Relaxed structures from a DFT study of CH3 adsorbed on Co/Si-terminated CoSi(100) precovered with 7.7 O per nm²

They can include metastable forms and reference structures, such as a clean host or a free molecule. Learned potentials proposed many of the starting structures, and made any amorphous part.

A slab (Co48O9Si48), relaxed in rev-vdW-DF2 with the first 48 atoms held:
105
Lattice="12.4992 0 0 -3.1248 9.3744 0 0 0 22.5" pbc="T T F"
Co 0 2.219 6
Co 6.25 2.219 6
Co 3.125 5.344 6
Co 9.374 5.344 6
Co 0 8.469 6
Co 6.25 8.469 6
Si 0.983 0 6.055
Si 7.232 0 6.055
Si 4.107 3.125 6.055
Si 10.357 3.125 6.055
Si 0.983 6.25 6.055
Si 7.232 6.25 6.055
Si 4.687 0.58 6.874
Si 10.937 0.58 6.874
Co 2.468 1.562 6.929
Co 8.718 1.562 6.929
Si 1.562 3.704 6.874
Si 7.812 3.704 6.874
Co -0.657 4.687 6.929
Co 5.593 4.687 6.929
Si -1.562 6.829 6.874
Si 4.687 6.829 6.874
Co 2.468 7.812 6.929
Co 8.718 7.812 6.929
Co 4.687 2.468 8.21
Co 10.937 2.468 8.21
Co 1.562 5.593 8.21
Co 7.812 5.593 8.21
Co -1.562 8.718 8.21
Co 4.687 8.718 8.21
Si 0.58 1.562 8.264
Si 6.829 1.562 8.264
Si 3.704 4.687 8.264
Si 9.954 4.687 8.264
Si 0.58 7.812 8.264
Si 6.829 7.812 8.264
Co 5.344 0 9.139
Co 11.594 0 9.139
Si 3.125 0.983 9.084
Si 9.374 0.983 9.084
Co 2.219 3.125 9.139
Co 8.469 3.125 9.139
Si 0 4.107 9.084
Si 6.25 4.107 9.084
Co -0.906 6.25 9.139
Co 5.344 6.25 9.139
Si 3.125 7.232 9.084
Si 9.374 7.232 9.084
Co -0.01 2.248 10.414
Co 6.292 2.223 10.399
Co 3.119 5.354 10.412
Co 9.385 5.358 10.412
Co 0.018 8.472 10.392
Co 6.254 8.506 10.372
Si 0.971 0.032 10.456
Si 7.237 0.034 10.501
Si 4.12 3.126 10.473
Si 0.977 6.226 10.528
Si 7.23 6.288 10.494
Si 10.347 3.125 10.55
Si 4.696 6.845 11.247
Si 4.702 0.568 11.275
Co 2.47 1.586 11.319
Si 1.543 3.729 11.292
Si 7.807 3.717 11.286
Co 5.586 4.674 11.31
Si -1.578 6.832 11.259
Si 10.886 0.557 11.351
Co -0.674 4.678 11.421
Co 2.449 7.795 11.357
Co 8.648 7.841 11.393
Co 8.731 1.553 11.499
Co -1.518 8.752 12.499
Co 4.746 2.403 12.563
Co 7.854 5.642 12.589
Co 4.609 8.653 12.562
Co 11.093 2.448 12.722
Co 1.639 5.573 12.746
Si 0.573 7.869 12.692
Si 0.791 1.572 12.859
Si 3.87 4.657 12.864
Si 6.793 1.526 12.975
Si 9.925 4.768 12.971
Si 7.072 7.673 13.342
Co 2.296 3.28 13.442
Co -0.959 6.441 13.421
Co 5.24 6.364 13.366
Co 11.729 0.219 13.487
Si 3.18 0.977 13.517
Co 8.309 3.32 13.462
Si 6.274 4.153 13.504
Si 9.523 7.3 13.496
Co 5.192 0.036 13.578
Si -0.224 4.132 13.631
Si 3.124 7.16 13.586
Si 9.226 1.097 13.725
O 5.969 8.82 14.027
O 10.655 1.518 14.433
O 1.834 1.639 14.396
O 1.193 4.488 14.404
O 4.921 4.708 14.411
O 7.836 1.71 14.474
O -1.514 4.853 14.476
O 8.326 7.938 14.566
O 2.462 8.047 14.793

A slab (Co48O9Si48), relaxed in rev-vdW-DF2 with the first 48 atoms held:
105
Lattice="12.4992 0 0 -3.1248 9.3744 0 0 0 22.5" pbc="T T F"
Co 0 2.219 6
Co 6.25 2.219 6
Co 3.125 5.344 6
Co 9.374 5.344 6
Co 0 8.469 6
Co 6.25 8.469 6
Si 0.983 0 6.055
Si 7.232 0 6.055
Si 4.107 3.125 6.055
Si 10.357 3.125 6.055
Si 0.983 6.25 6.055
Si 7.232 6.25 6.055
Si 4.687 0.58 6.874
Si 10.937 0.58 6.874
Co 2.468 1.562 6.929
Co 8.718 1.562 6.929
Si 1.562 3.704 6.874
Si 7.812 3.704 6.874
Co -0.657 4.687 6.929
Co 5.593 4.687 6.929
Si -1.562 6.829 6.874
Si 4.687 6.829 6.874
Co 2.468 7.812 6.929
Co 8.718 7.812 6.929
Co 4.687 2.468 8.21
Co 10.937 2.468 8.21
Co 1.562 5.593 8.21
Co 7.812 5.593 8.21
Co -1.562 8.718 8.21
Co 4.687 8.718 8.21
Si 0.58 1.562 8.264
Si 6.829 1.562 8.264
Si 3.704 4.687 8.264
Si 9.954 4.687 8.264
Si 0.58 7.812 8.264
Si 6.829 7.812 8.264
Co 5.344 0 9.139
Co 11.594 0 9.139
Si 3.125 0.983 9.084
Si 9.374 0.983 9.084
Co 2.219 3.125 9.139
Co 8.469 3.125 9.139
Si 0 4.107 9.084
Si 6.25 4.107 9.084
Co -0.906 6.25 9.139
Co 5.344 6.25 9.139
Si 3.125 7.232 9.084
Si 9.374 7.232 9.084
Co 0.013 2.249 10.416
Co 6.287 2.235 10.401
Co 3.141 5.355 10.393
Co 9.378 5.357 10.389
Co 0.031 8.491 10.422
Co 6.25 8.507 10.372
Si 0.973 0.036 10.451
Si 7.241 0.046 10.488
Si 4.121 3.13 10.494
Si 10.352 3.121 10.54
Si 0.993 6.243 10.484
Si 7.223 6.27 10.504
Si 4.691 6.832 11.248
Si 10.885 0.544 11.349
Si 4.724 0.583 11.306
Co 2.502 1.57 11.343
Si 1.576 3.742 11.291
Si 7.813 3.72 11.285
Co 5.572 4.673 11.337
Si -1.584 6.798 11.259
Co -0.676 4.674 11.354
Co 2.442 7.818 11.353
Co 8.619 7.815 11.395
Co 8.727 1.562 11.483
Co -1.605 8.676 12.454
Co 4.623 8.657 12.523
Co 4.77 2.43 12.607
Co 7.893 5.611 12.596
Co 1.622 5.65 12.615
Co 11.097 2.428 12.661
Si 0.557 7.807 12.745
Si 0.778 1.578 12.808
Si 6.874 1.576 13.003
Si 3.788 4.655 12.993
Si 10.05 4.679 13.022
Co 5.299 6.339 13.345
Si 7.093 7.678 13.311
Co -0.943 6.35 13.427
Co 11.759 0.203 13.475
Co 2.138 3.306 13.493
Co 8.346 3.335 13.466
Si 6.282 4.144 13.516
Si 0.079 4.173 13.541
Si 3.168 7.108 13.53
Si 9.521 7.197 13.505
Co 5.429 0.066 13.553
Si 3.209 1.175 13.569
Si 9.297 1.107 13.732
O 5.995 8.827 13.994
O 0.391 8.969 14.09
O 10.729 1.516 14.436
O 1.756 1.576 14.382
O 4.958 4.745 14.446
O 7.934 1.735 14.5
O -1.29 4.707 14.465
O 8.344 7.918 14.547
O 2.745 8.062 14.768

A slab (Co48O9Si48), relaxed in rev-vdW-DF2 with the first 48 atoms held:
105
Lattice="12.4992 0 0 -3.1248 9.3744 0 0 0 22.5" pbc="T T F"
Co 0 2.219 6
Co 6.25 2.219 6
Co 3.125 5.344 6
Co 9.374 5.344 6
Co 0 8.469 6
Co 6.25 8.469 6
Si 0.983 0 6.055
Si 7.232 0 6.055
Si 4.107 3.125 6.055
Si 10.357 3.125 6.055
Si 0.983 6.25 6.055
Si 7.232 6.25 6.055
Si 4.687 0.58 6.874
Si 10.937 0.58 6.874
Co 2.468 1.562 6.929
Co 8.718 1.562 6.929
Si 1.562 3.704 6.874
Si 7.812 3.704 6.874
Co -0.657 4.687 6.929
Co 5.593 4.687 6.929
Si -1.562 6.829 6.874
Si 4.687 6.829 6.874
Co 2.468 7.812 6.929
Co 8.718 7.812 6.929
Co 4.687 2.468 8.21
Co 10.937 2.468 8.21
Co 1.562 5.593 8.21
Co 7.812 5.593 8.21
Co -1.562 8.718 8.21
Co 4.687 8.718 8.21
Si 0.58 1.562 8.264
Si 6.829 1.562 8.264
Si 3.704 4.687 8.264
Si 9.954 4.687 8.264
Si 0.58 7.812 8.264
Si 6.829 7.812 8.264
Co 5.344 0 9.139
Co 11.594 0 9.139
Si 3.125 0.983 9.084
Si 9.374 0.983 9.084
Co 2.219 3.125 9.139
Co 8.469 3.125 9.139
Si 0 4.107 9.084
Si 6.25 4.107 9.084
Co -0.906 6.25 9.139
Co 5.344 6.25 9.139
Si 3.125 7.232 9.084
Si 9.374 7.232 9.084
Co 0.037 2.212 10.399
Co 6.261 2.253 10.401
Co 3.126 5.369 10.41
Co 9.399 5.369 10.421
Co 6.268 8.446 10.397
Co 0.003 8.489 10.386
Si 4.104 9.372 10.447
Si 4.095 3.134 10.509
Si 10.383 3.146 10.464
Si 7.232 6.233 10.491
Si 0.973 6.271 10.536
Si -2.13 9.372 10.498
Co 8.775 1.557 11.231
Si 4.632 0.538 11.345
Si 10.942 0.539 11.276
Si 1.503 3.696 11.334
Si 7.855 3.708 11.321
Co -0.687 4.683 11.312
Si -1.517 6.81 11.318
Si 4.674 6.815 11.291
Co 2.52 1.56 11.391
Co 5.533 4.668 11.395
Co 2.411 7.832 11.408
Co 8.722 7.782 11.383
Co 10.965 2.373 12.529
Co 4.73 8.758 12.528
Si 6.987 1.593 12.572
Co 4.854 2.452 12.61
Co 1.635 5.57 12.618
Co 7.741 5.568 12.557
Co -1.647 8.652 12.588
Si 0.573 1.502 12.713
Si 6.821 7.828 12.724
Si 3.697 4.615 13
Si 10.163 4.469 13.077
Si 0.824 7.832 13.344
Co -0.725 6.346 13.43
Co 11.468 0.058 13.521
Co 5.558 0.24 13.46
Si 9.395 0.927 13.471
Co 8.464 3.005 13.525
Co 1.998 3.098 13.509
Co 5.313 6.396 13.454
Si 3.26 7.236 13.505
Si 9.338 7.225 13.594
Si 6.175 4.154 13.678
Si 3.108 1.284 13.794
O -0.303 9.016 14.049
O 11.256 3.597 14.175
Si 0.212 4.493 14.217
O 10.026 5.794 14.203
O 4.615 1.568 14.438
O 4.748 4.751 14.436
O 2.092 7.967 14.56
O 7.314 3.683 14.759
O 8.611 8.062 14.782
O 1.261 3.669 15.136

A slab (Co48O9Si48), relaxed in rev-vdW-DF2 with the first 48 atoms held:
105
Lattice="12.4992 0 0 -3.1248 9.3744 0 0 0 22.5" pbc="T T F"
Co 0 2.219 6
Co 6.25 2.219 6
Co 3.125 5.344 6
Co 9.374 5.344 6
Co 0 8.469 6
Co 6.25 8.469 6
Si 0.983 0 6.055
Si 7.232 0 6.055
Si 4.107 3.125 6.055
Si 10.357 3.125 6.055
Si 0.983 6.25 6.055
Si 7.232 6.25 6.055
Si 4.687 0.58 6.874
Si 10.937 0.58 6.874
Co 2.468 1.562 6.929
Co 8.718 1.562 6.929
Si 1.562 3.704 6.874
Si 7.812 3.704 6.874
Co -0.657 4.687 6.929
Co 5.593 4.687 6.929
Si -1.562 6.829 6.874
Si 4.687 6.829 6.874
Co 2.468 7.812 6.929
Co 8.718 7.812 6.929
Co 4.687 2.468 8.21
Co 10.937 2.468 8.21
Co 1.562 5.593 8.21
Co 7.812 5.593 8.21
Co -1.562 8.718 8.21
Co 4.687 8.718 8.21
Si 0.58 1.562 8.264
Si 6.829 1.562 8.264
Si 3.704 4.687 8.264
Si 9.954 4.687 8.264
Si 0.58 7.812 8.264
Si 6.829 7.812 8.264
Co 5.344 0 9.139
Co 11.594 0 9.139
Si 3.125 0.983 9.084
Si 9.374 0.983 9.084
Co 2.219 3.125 9.139
Co 8.469 3.125 9.139
Si 0 4.107 9.084
Si 6.25 4.107 9.084
Co -0.906 6.25 9.139
Co 5.344 6.25 9.139
Si 3.125 7.232 9.084
Si 9.374 7.232 9.084
Co -0.009 2.248 10.407
Co 6.292 2.217 10.406
Co 3.103 5.341 10.411
Co 9.396 5.349 10.396
Co 0.022 8.484 10.39
Co 6.259 8.478 10.428
Si 0.98 0.038 10.458
Si 7.23 0.031 10.493
Si 4.132 3.11 10.477
Si 10.341 3.122 10.55
Si 0.96 6.24 10.517
Si 7.256 6.235 10.46
Si 4.703 0.588 11.293
Si 10.925 0.582 11.324
Co 2.469 1.59 11.334
Si 1.523 3.719 11.295
Si 7.811 3.711 11.299
Co 5.638 4.671 11.298
Si -1.595 6.835 11.27
Si 4.668 6.807 11.257
Co -0.695 4.675 11.415
Co 2.429 7.799 11.353
Co 8.683 7.834 11.368
Co 8.737 1.542 11.481
Co 4.563 8.611 12.548
Co -1.532 8.753 12.499
Co 4.763 2.461 12.607
Si 3.793 4.709 12.623
Co 7.854 5.652 12.603
Co 11.093 2.431 12.717
Co 1.591 5.595 12.699
Si 6.768 7.688 12.678
Si 0.551 7.883 12.703
Si 0.792 1.577 12.917
Si 6.807 1.502 12.972
Si 9.919 4.767 12.979
Co 2.318 3.314 13.436
Co 8.339 3.29 13.433
Co -0.992 6.452 13.415
Co 11.738 0.187 13.495
Si 3.199 1.003 13.535
Co 5.149 6.263 13.501
Co 5.194 0.034 13.573
Si -0.223 4.13 13.623
Si 6.283 4.123 13.626
Si 3.086 7.145 13.633
Si 9.42 7.282 13.568
Si 9.27 1.051 13.711
O 6.094 8.747 13.902
O 10.671 1.513 14.444
O 1.85 1.657 14.408
O 1.197 4.516 14.378
O 7.875 1.656 14.451
O -1.51 4.866 14.464
O 8.716 8.161 14.743
O 5.448 4.921 14.788
O 2.327 8.008 14.799

A slab (CCo48H3O9Si48), relaxed in rev-vdW-DF2 with the first 48 atoms held:
109
Lattice="12.4992 0 0 -3.1248 9.3744 0 0 0 22.5" pbc="T T F"
Co 0 2.219 6
Co 6.25 2.219 6
Co 3.125 5.344 6
Co 9.374 5.344 6
Co 0 8.469 6
Co 6.25 8.469 6
Si 0.983 0 6.055
Si 7.232 0 6.055
Si 4.107 3.125 6.055
Si 10.357 3.125 6.055
Si 0.983 6.25 6.055
Si 7.232 6.25 6.055
Si 4.687 0.58 6.874
Si 10.937 0.58 6.874
Co 2.468 1.562 6.929
Co 8.718 1.562 6.929
Si 1.562 3.704 6.874
Si 7.812 3.704 6.874
Co -0.657 4.687 6.929
Co 5.593 4.687 6.929
Si -1.562 6.829 6.874
Si 4.687 6.829 6.874
Co 2.468 7.812 6.929
Co 8.718 7.812 6.929
Co 4.687 2.468 8.21
Co 10.937 2.468 8.21
Co 1.562 5.593 8.21
Co 7.812 5.593 8.21
Co -1.562 8.718 8.21
Co 4.687 8.718 8.21
Si 0.58 1.562 8.264
Si 6.829 1.562 8.264
Si 3.704 4.687 8.264
Si 9.954 4.687 8.264
Si 0.58 7.812 8.264
Si 6.829 7.812 8.264
Co 5.344 0 9.139
Co 11.594 0 9.139
Si 3.125 0.983 9.084
Si 9.374 0.983 9.084
Co 2.219 3.125 9.139
Co 8.469 3.125 9.139
Si 0 4.107 9.084
Si 6.25 4.107 9.084
Co -0.906 6.25 9.139
Co 5.344 6.25 9.139
Si 3.125 7.232 9.084
Si 9.374 7.232 9.084
Si 0.98 0.035 10.447
Co 6.278 2.225 10.377
Co -0.008 2.251 10.396
Co 9.356 5.345 10.416
Co 3.1 5.35 10.418
Co 0.038 8.489 10.4
Co 6.245 8.48 10.358
Si 4.119 3.103 10.476
Si 10.344 3.116 10.544
Si 0.958 6.238 10.525
Si 7.226 0.054 10.565
Si 7.225 6.302 10.55
Si -1.592 6.835 11.247
Si 10.896 0.52 11.323
Si 4.77 0.59 11.322
Co 2.443 1.581 11.33
Si 1.511 3.714 11.293
Si 7.778 3.682 11.296
Co 5.619 4.654 11.318
Si 4.727 6.792 11.268
Co 8.727 7.84 11.289
Co 8.793 1.528 11.406
Co -0.714 4.679 11.418
Co 2.433 7.796 11.402
Co 4.639 8.531 12.543
Co -1.539 8.746 12.501
Co 4.702 2.436 12.584
Co 11.101 2.427 12.682
Si 3.76 4.649 12.654
Co 1.548 5.568 12.713
Co 7.809 5.715 12.686
Si 0.548 7.851 12.728
Si 0.785 1.546 12.943
Si 9.872 4.772 12.984
Co 8.358 3.251 13.332
Co 11.685 0.197 13.444
Co 2.284 3.269 13.442
Co 5.228 6.088 13.435
Co -1.034 6.45 13.414
Si 9.39 7.31 13.446
Si 3.18 0.905 13.467
Si 3.136 7.054 13.541
Co 5.225 0.031 13.574
Si 9.107 1.008 13.599
Si -0.264 4.12 13.626
Si 6.28 4.149 13.614
O 5.979 8.745 13.982
Si 6.905 7.33 14.247
O 10.547 1.468 14.308
O 1.921 1.612 14.426
Si 6.187 1.821 14.38
O 1.165 4.482 14.384
O -1.551 4.856 14.471
O 7.881 1.694 14.56
O 8.401 7.994 14.732
O 2.763 8.053 14.774
O 5.912 3.316 15.095
H 4.991 5.927 15.302
C 5.875 6.568 15.633
H 6.483 5.874 16.228
H 5.412 7.356 16.244

A slab (CCo48H3O9Si48), relaxed in rev-vdW-DF2 with the first 48 atoms held:
109
Lattice="12.4992 0 0 -3.1248 9.3744 0 0 0 22.5" pbc="T T F"
Co 0 2.219 6
Co 6.25 2.219 6
Co 3.125 5.344 6
Co 9.374 5.344 6
Co 0 8.469 6
Co 6.25 8.469 6
Si 0.983 0 6.055
Si 7.232 0 6.055
Si 4.107 3.125 6.055
Si 10.357 3.125 6.055
Si 0.983 6.25 6.055
Si 7.232 6.25 6.055
Si 4.687 0.58 6.874
Si 10.937 0.58 6.874
Co 2.468 1.562 6.929
Co 8.718 1.562 6.929
Si 1.562 3.704 6.874
Si 7.812 3.704 6.874
Co -0.657 4.687 6.929
Co 5.593 4.687 6.929
Si -1.562 6.829 6.874
Si 4.687 6.829 6.874
Co 2.468 7.812 6.929
Co 8.718 7.812 6.929
Co 4.687 2.468 8.21
Co 10.937 2.468 8.21
Co 1.562 5.593 8.21
Co 7.812 5.593 8.21
Co -1.562 8.718 8.21
Co 4.687 8.718 8.21
Si 0.58 1.562 8.264
Si 6.829 1.562 8.264
Si 3.704 4.687 8.264
Si 9.954 4.687 8.264
Si 0.58 7.812 8.264
Si 6.829 7.812 8.264
Co 5.344 0 9.139
Co 11.594 0 9.139
Si 3.125 0.983 9.084
Si 9.374 0.983 9.084
Co 2.219 3.125 9.139
Co 8.469 3.125 9.139
Si 0 4.107 9.084
Si 6.25 4.107 9.084
Co -0.906 6.25 9.139
Co 5.344 6.25 9.139
Si 3.125 7.232 9.084
Si 9.374 7.232 9.084
Si 0.979 0.046 10.438
Co 0.005 2.243 10.409
Co 6.289 2.218 10.417
Co 3.12 5.347 10.416
Co 9.366 5.328 10.413
Co 0.03 8.5 10.431
Co 6.254 8.499 10.359
Si 7.241 0.024 10.495
Si 4.128 3.094 10.475
Si 10.352 3.099 10.541
Si 0.972 6.237 10.505
Si 7.227 6.308 10.507
Si -1.597 6.821 11.232
Si 4.738 0.564 11.323
Si 1.523 3.735 11.285
Si 7.82 3.727 11.298
Co 5.616 4.667 11.285
Si 4.763 6.814 11.29
Co 8.696 7.83 11.269
Si 10.891 0.508 11.354
Co 2.494 1.574 11.376
Co -0.686 4.667 11.388
Co 2.425 7.78 11.393
Co 8.749 1.542 11.483
Co 4.603 8.617 12.523
Co -1.614 8.707 12.454
Co 4.757 2.429 12.645
Si 3.755 4.681 12.632
Co 7.813 5.728 12.63
Co 11.101 2.422 12.696
Co 1.544 5.632 12.715
Si 0.52 7.811 12.757
Si 0.778 1.556 12.883
Si 9.888 4.772 12.882
Si 6.871 1.526 12.96
Co 2.289 3.314 13.416
Si 6.269 4.057 13.422
Co -1.079 6.405 13.396
Si 9.376 7.284 13.434
Co 11.732 0.181 13.463
Co 8.348 3.311 13.461
Co 5.266 6.031 13.472
Si 3.207 7.044 13.54
Co 5.445 0.005 13.561
Si 3.206 1.131 13.578
Si -0.254 4.135 13.614
Si 9.265 1 13.674
O 6.017 8.742 14.004
O 0.414 8.946 14.142
Si 6.926 7.323 14.23
O 10.668 1.477 14.402
O 1.793 1.638 14.409
O 1.169 4.507 14.379
O -1.57 4.827 14.447
O 7.925 1.683 14.455
O 8.424 7.963 14.742
O 2.772 7.988 14.784
H 5.071 5.828 15.321
C 5.925 6.522 15.624
H 6.596 5.871 16.202
H 5.444 7.288 16.246

A slab (CCo48H3O9Si48), relaxed in rev-vdW-DF2 with the first 48 atoms held:
109
Lattice="12.4992 0 0 -3.1248 9.3744 0 0 0 22.5" pbc="T T F"
Co 0 2.219 6
Co 6.25 2.219 6
Co 3.125 5.344 6
Co 9.374 5.344 6
Co 0 8.469 6
Co 6.25 8.469 6
Si 0.983 0 6.055
Si 7.232 0 6.055
Si 4.107 3.125 6.055
Si 10.357 3.125 6.055
Si 0.983 6.25 6.055
Si 7.232 6.25 6.055
Si 4.687 0.58 6.874
Si 10.937 0.58 6.874
Co 2.468 1.562 6.929
Co 8.718 1.562 6.929
Si 1.562 3.704 6.874
Si 7.812 3.704 6.874
Co -0.657 4.687 6.929
Co 5.593 4.687 6.929
Si -1.562 6.829 6.874
Si 4.687 6.829 6.874
Co 2.468 7.812 6.929
Co 8.718 7.812 6.929
Co 4.687 2.468 8.21
Co 10.937 2.468 8.21
Co 1.562 5.593 8.21
Co 7.812 5.593 8.21
Co -1.562 8.718 8.21
Co 4.687 8.718 8.21
Si 0.58 1.562 8.264
Si 6.829 1.562 8.264
Si 3.704 4.687 8.264
Si 9.954 4.687 8.264
Si 0.58 7.812 8.264
Si 6.829 7.812 8.264
Co 5.344 0 9.139
Co 11.594 0 9.139
Si 3.125 0.983 9.084
Si 9.374 0.983 9.084
Co 2.219 3.125 9.139
Co 8.469 3.125 9.139
Si 0 4.107 9.084
Si 6.25 4.107 9.084
Co -0.906 6.25 9.139
Co 5.344 6.25 9.139
Si 3.125 7.232 9.084
Si 9.374 7.232 9.084
Si 0.986 0.026 10.447
Co -0.004 2.233 10.407
Co 6.283 2.213 10.408
Co 9.397 5.368 10.395
Co 0.026 8.475 10.425
Co 6.244 8.495 10.381
Si 7.223 0.01 10.515
Si 4.139 3.095 10.47
Si 10.341 3.116 10.526
Co 3.149 5.346 10.46
Si 0.986 6.248 10.465
Si 7.245 6.288 10.482
Co 2.534 1.579 11.228
Si 4.686 0.604 11.328
Si 1.553 3.688 11.297
Si 7.811 3.708 11.28
Co 5.607 4.654 11.277
Si -1.558 6.821 11.267
Si 4.756 6.808 11.304
Si 10.876 0.544 11.356
Co -0.699 4.656 11.378
Co 2.45 7.787 11.382
Co 8.645 7.844 11.395
Co 8.713 1.536 11.477
Co 1.471 5.582 12.54
Co -1.576 8.73 12.496
Si 0.771 1.587 12.635
Co 11.053 2.449 12.646
Co 7.919 5.631 12.557
Co 4.56 8.6 12.575
Co 4.794 2.514 12.68
Si 3.684 4.559 12.721
Si 0.544 7.856 12.724
Si 9.98 4.728 12.939
Si 6.865 1.554 12.971
Si 7.104 7.67 13.345
Co 8.367 3.311 13.445
Co 5.486 6.18 13.395
Co -0.943 6.365 13.412
Co 5.35 0.084 13.479
Co 11.787 0.249 13.492
Co 2.222 3.047 13.527
Si 6.327 4.142 13.456
Si 9.531 7.257 13.498
Si 3.064 7.107 13.58
Si 9.271 1.07 13.703
Si -0.134 4.114 13.671
O 0.131 9.101 13.923
O 5.98 8.797 14.009
O 3.788 5.631 14.136
Si 3.566 1.405 14.253
O 10.689 1.53 14.406
O 7.904 1.712 14.467
O -1.515 4.765 14.452
O 8.353 7.935 14.563
O 1.073 3.786 14.727
O 2.567 8.081 14.765
C 3.51 1.512 16.125
H 4.246 0.804 16.537
H 2.506 1.243 16.487
H 3.746 2.532 16.455

A slab (Co48O9Si48), relaxed in rev-vdW-DF2 with the first 48 atoms held:
105
Lattice="12.4992 0 0 -3.1248 9.3744 0 0 0 22.5" pbc="T T F"
Co 0 2.219 6
Co 6.25 2.219 6
Co 3.125 5.344 6
Co 9.374 5.344 6
Co 0 8.469 6
Co 6.25 8.469 6
Si 0.983 0 6.055
Si 7.232 0 6.055
Si 4.107 3.125 6.055
Si 10.357 3.125 6.055
Si 0.983 6.25 6.055
Si 7.232 6.25 6.055
Si 4.687 0.58 6.874
Si 10.937 0.58 6.874
Co 2.468 1.562 6.929
Co 8.718 1.562 6.929
Si 1.562 3.704 6.874
Si 7.812 3.704 6.874
Co -0.657 4.687 6.929
Co 5.593 4.687 6.929
Si -1.562 6.829 6.874
Si 4.687 6.829 6.874
Co 2.468 7.812 6.929
Co 8.718 7.812 6.929
Co 4.687 2.468 8.21
Co 10.937 2.468 8.21
Co 1.562 5.593 8.21
Co 7.812 5.593 8.21
Co -1.562 8.718 8.21
Co 4.687 8.718 8.21
Si 0.58 1.562 8.264
Si 6.829 1.562 8.264
Si 3.704 4.687 8.264
Si 9.954 4.687 8.264
Si 0.58 7.812 8.264
Si 6.829 7.812 8.264
Co 5.344 0 9.139
Co 11.594 0 9.139
Si 3.125 0.983 9.084
Si 9.374 0.983 9.084
Co 2.219 3.125 9.139
Co 8.469 3.125 9.139
Si 0 4.107 9.084
Si 6.25 4.107 9.084
Co -0.906 6.25 9.139
Co 5.344 6.25 9.139
Si 3.125 7.232 9.084
Si 9.374 7.232 9.084
Co 6.267 2.22 10.375
Co -0.007 2.257 10.399
Co 9.369 5.348 10.405
Co 3.095 5.351 10.414
Co 0.039 8.489 10.411
Co 6.25 8.49 10.359
Si 0.979 0.035 10.453
Si 4.112 3.101 10.481
Si 10.346 3.121 10.548
Si 0.961 6.245 10.54
Si 7.216 6.3 10.549
Si 7.23 0.065 10.572
Si 4.695 6.834 11.209
Si 10.885 0.523 11.34
Si 4.771 0.587 11.33
Co 2.438 1.581 11.333
Si 1.515 3.721 11.302
Si 7.768 3.676 11.278
Co 5.625 4.633 11.279
Si -1.591 6.836 11.257
Co 8.719 7.841 11.283
Co 8.789 1.535 11.434
Co -0.708 4.686 11.429
Co 2.449 7.792 11.427
Co -1.544 8.746 12.515
Co 4.702 2.443 12.589
Co 7.837 5.649 12.628
Co 4.684 8.568 12.557
Co 11.114 2.443 12.686
Si 3.802 4.679 12.679
Co 1.591 5.583 12.73
Si 0.559 7.851 12.756
Si 0.781 1.548 12.949
Si 9.888 4.739 13.017
Co 5.34 6.17 13.248
Co 8.271 3.305 13.339
Co 2.306 3.287 13.444
Co -1.057 6.468 13.434
Si 9.34 7.302 13.426
Co 11.66 0.199 13.454
Si 3.181 0.915 13.466
Co 5.237 0.055 13.583
Si -0.241 4.136 13.633
Si 3.243 7.044 13.614
Si 9.054 1.099 13.675
Si 6.236 4.255 13.738
Si 6.672 7.468 14.241
O 10.545 1.498 14.307
O 5.791 8.896 14.254
O 1.915 1.629 14.417
Si 6.137 1.89 14.415
O 1.185 4.493 14.393
O -1.535 4.86 14.483
O 7.839 1.842 14.608
O 8.235 7.968 14.66
O 2.752 8.076 14.772
O 5.811 3.372 15.149
